Relaxed structures: Fm-3m Au(111) on R-3m Al4C3(0001)

4 cells of Au(111) on 3 of Al4C3(0001), with [1-10] along [10-10]; the film is strained by −0.8% and −0.8% in the plane and +1.2% along its normal. The learned potential PET-MAD placed the film on the substrate, for up to three pairs of terminations. DFT then relaxed up to 6 Å on each side of the interface, with the rest of the substrate held and the rest of the film rigid, and the same atoms of each slab alone.

The interface (Al36Au20C27), relaxed in r2SCAN+rVV10:
83
Lattice="0 5.7685 0 -4.9956 -2.8842 0 0 0 50.4" pbc="T T F"
Al -3.332 1.918 7.602
Al -0.002 1.918 7.602
Al -1.667 4.802 7.602
C -3.332 -0.005 7.838
C -1.667 2.879 7.838
C -0.002 5.763 7.838
Al -3.329 -0.004 9.78
Al -4.994 2.881 9.78
Al -1.663 2.881 9.78
C -3.33 1.919 10.787
C 0 1.919 10.787
C -1.665 4.804 10.787
Al -4.994 0.957 11.768
Al -1.664 0.957 11.768
Al -3.329 3.841 11.768
C -3.33 -1.923 13.677
C -1.665 0.961 13.677
C 0 3.846 13.677
Al -1.665 -0.961 14.015
Al -3.33 1.923 14.015
Al 0 1.923 14.015
Al -3.33 -1.923 15.833
Al -1.665 0.961 15.833
Al 0 3.846 15.833
C -1.665 -0.961 16.171
C -3.33 1.923 16.171
C 0 1.923 16.171
Al -1.665 -0.961 18.083
Al -3.33 1.923 18.083
Al 0 1.923 18.083
C -3.33 -1.923 19.074
C -1.665 0.961 19.074
C 0 3.846 19.074
Al -3.33 0 20.065
Al 0 0 20.065
Al -1.665 2.884 20.065
C -3.33 0 21.977
C 0 0 21.977
C -1.665 2.884 21.977
Al -3.33 -1.923 22.314
Al -1.665 0.961 22.314
Al 0 3.846 22.314
Al -3.33 0 24.133
Al 0 0 24.133
Al -1.665 2.884 24.133
C -3.33 -1.923 24.47
C -1.665 0.961 24.47
C 0 3.846 24.47
Al -3.347 -1.913 26.384
Al -1.65 0.971 26.384
Al 0 3.828 26.384
C -3.341 -0.006 27.375
C -0.001 0.012 27.374
C -1.655 2.879 27.373
Al -1.665 -0.962 28.352
Al -3.33 1.924 28.352
Al -0.001 1.923 28.418
C -3.329 1.924 30.262
C -1.665 4.806 30.264
C -4.993 -0.962 30.371
Al -3.303 0.017 30.633
Al -1.693 2.9 30.635
Al 0 5.736 30.633
Au -0.016 1.919 32.877
Au -2.519 0.482 33.19
Au -2.519 3.362 33.194
Au -0.029 4.802 33.19
Au -4.198 -2.381 35.53
Au -4.194 0.468 35.526
Au -1.661 1.932 35.528
Au -1.69 -0.954 35.586
Au -3.351 -0.949 37.914
Au -0.854 0.494 37.914
Au -3.351 1.936 37.914
Au -0.854 3.378 37.914
Au -2.519 0.491 40.316
Au -0.021 1.933 40.316
Au -2.519 3.375 40.316
Au -0.021 4.818 40.316
Au -4.183 -2.389 42.778
Au -1.685 -0.947 42.778
Au -4.183 0.495 42.778
Au -1.685 1.938 42.778

The strained slab of Fm-3m Au(111) alone (Au20), relaxed in r2SCAN+rVV10:
20
Lattice="0 5.7685 0 -4.9956 -2.8842 0 0 0 23.04" pbc="T T F"
Au -2.551 0.439 6.743
Au -0.053 1.881 6.743
Au -2.551 3.324 6.743
Au -0.053 4.766 6.743
Au -4.204 -2.417 9.152
Au -1.706 -0.975 9.152
Au -4.204 0.467 9.152
Au -1.706 1.909 9.152
Au -3.362 -0.952 11.523
Au -0.865 0.49 11.523
Au -3.362 1.932 11.523
Au -0.865 3.374 11.523
Au -2.53 0.488 13.925
Au -0.032 1.93 13.925
Au -2.53 3.372 13.925
Au -0.032 4.814 13.925
Au -4.194 -2.392 16.387
Au -1.696 -0.95 16.387
Au -4.194 0.492 16.387
Au -1.696 1.934 16.387
